Relaxed surfaces of MgHfS3 (R3c)

Miller indices refer to the conventional cell with roughly a = 6.4 Å, c = 17.3 Å. A slab's termination, or an adsorbate's site, needn't be the most stable one. Unless it was free, the lattice is the bulk crystal's, which may come from another functional.

A (01-12) slab (6 Hf, 6 Mg and 18 S atoms), relaxed in r2SCAN with the first 10 atoms held:
30
Lattice="6.415 0 0 0 6.8975 0 0 0 27.2966" pbc="T T F"
S 2.147 2.081 12.187
S 1.061 5.529 12.187
Hf 0 3.252 12.75
Hf 3.208 6.701 12.75
S 5.208 1.206 13.56
S 4.414 4.655 13.56
Mg 3.208 2.656 14.566
Mg 0 6.105 14.566
S 2.267 0.22 15.11
S 0.94 3.669 15.11
S 4.308 1.549 7.32
S 5.314 4.998 7.32
Hf 6.179 2.84 8.214
Hf 3.443 6.289 8.214
S 1.264 0.757 8.591
S 1.943 4.206 8.591
Mg 3.038 2.261 9.825
Mg 0.17 5.709 9.825
S 5.349 3.225 10.388
S 4.273 6.674 10.388
S 4.299 2.496 16.769
S 5.323 5.945 16.769
Hf 3.281 0.263 17.63
Hf 6.342 3.712 17.63
S 1.229 1.663 18.315
S 1.978 5.112 18.315
Mg 3.361 3.116 19.058
Mg 6.262 6.565 19.058
S 4.174 0.759 19.792
S 5.448 4.208 19.792

A (11-20) slab (8 Hf, 8 Mg and 24 S atoms), relaxed in r2SCAN:
40
Lattice="6.8975 0 0 0.9311 9.3734 0 0 0 27.0363" pbc="T T F"
S 7.072 2.12 7.471
S 5.099 5.683 7.66
S 3.281 8.5 7.778
Mg 5.38 3.42 8.708
Hf 1.955 1.389 8.753
Mg 5.602 7.994 8.836
Hf 3.108 6.22 8.861
S 2.746 3.783 9.388
S 4.522 0.984 9.685
S 0.772 6.965 9.871
S 1.05 0.905 10.932
S 4.226 6.984 10.858
S 6.201 3.835 11.023
Mg 1.741 3.29 11.798
Hf 5.576 1.489 11.865
Hf 6.408 6.156 11.911
Mg 2.174 7.999 11.949
S 6.648 8.531 12.848
S 1.709 5.584 12.955
S 3.631 2.285 13.127
S 7.079 2.285 13.91
S 5.158 5.584 14.081
S 3.199 8.531 14.189
Hf 2.959 6.156 15.126
Mg 5.622 7.999 15.088
Hf 2.127 1.489 15.171
Mg 5.19 3.29 15.238
S 2.752 3.835 16.014
S 4.499 0.905 16.104
S 0.777 6.984 16.179
S 4.221 6.965 17.165
S 1.074 0.984 17.351
S 6.195 3.783 17.648
Hf 6.557 6.22 18.175
Mg 2.154 7.994 18.201
Hf 5.404 1.389 18.284
Mg 1.931 3.42 18.328
S 6.73 8.5 19.258
S 1.651 5.683 19.377
S 3.623 2.12 19.565

A (0001) slab (6 Hf, 6 Mg and 18 S atoms), relaxed in r2SCAN with the first 15 atoms held:
30
Lattice="6.415 0 0 -3.2075 5.5556 0 0 0 31.9835" pbc="T T F"
Hf 0 0 12.846
Mg 0 3.704 13.319
S 4.414 0.07 14.465
S 1.061 1.698 14.465
S 4.148 3.788 14.465
Hf 3.208 1.852 15.755
Mg 0 0 16.228
S 2.267 0.085 17.374
S 5.208 1.921 17.374
S 2.147 3.55 17.374
Hf 0 3.704 18.665
Mg 3.208 1.852 19.137
S 0.94 1.936 20.284
S -2.001 3.773 20.284
S 1.061 5.402 20.284
S 4.153 0.03 8.598
S 1.157 1.944 8.598
S 4.312 3.582 8.598
Mg 0 0 9.504
Hf 0 3.704 9.757
Mg 3.208 1.852 10.07
S -0.94 1.88 11.566
S 2.049 3.801 11.566
S -1.109 5.43 11.566
Hf 0 0 21.782
Hf 3.208 1.852 22.084
Mg 0 3.704 22.067
S 2.051 0.064 23.228
S 5.335 1.744 23.228
S 2.237 3.748 23.228

A (10-17) slab (10 Hf, 10 Mg and 30 S atoms), relaxed in r2SCAN with the first 19 atoms held:
50
Lattice="6.415 0 0 -3.2075 14.209 0 0 0 27.0704" pbc="T T F"
S -1.061 13.952 11.383
Mg 0 11.652 11.608
S 4.148 7.474 11.665
S 5.208 1.228 12.05
Hf 3.208 5.199 12.418
S 1.061 9.381 12.521
Mg 0 7.082 12.745
S 2.267 2.904 12.802
S -2.001 10.867 13.188
Hf 3.208 0.629 13.556
S -1.061 4.811 13.658
Mg 0 2.512 13.883
S 0.94 12.543 13.94
S 2.001 6.297 14.325
Hf 0 10.267 14.693
S 1.061 0.241 14.796
Mg 3.208 12.15 15.02
S -0.94 7.972 15.077
S 4.414 1.726 15.463
S 1.815 5.147 7.438
S -1.055 6.852 8.179
S 4.436 0.609 8.61
Hf 0.162 4.651 8.957
Mg 3.104 6.368 9.101
S 2.086 8.758 9.104
S 0.951 2.348 9.368
S -1.163 10.358 9.734
Hf -0.12 8.18 9.899
Hf 6.174 0.282 10.079
S 4.193 4.301 10.234
Mg 3.224 1.926 10.299
S 2.274 12.064 10.561
S 1.086 5.935 10.877
Hf 3.199 9.915 11.057
S 2.126 9.757 15.907
Hf -0.106 5.772 15.966
S 0.822 3.414 16.329
Mg 3.123 7.266 16.534
S -1.249 11.316 16.664
Hf 0.302 1.075 16.861
Mg 3.136 3.103 16.978
S 4.318 5.193 17.241
S 2.47 13.136 17.52
S 1.045 6.827 17.816
Mg -0.142 8.946 18.018
Hf 2.946 10.596 18.001
Mg 0.108 12.852 18.077
S 2.263 0.918 18.279
S 4.002 8.631 18.758
S 0.938 10.777 19.332
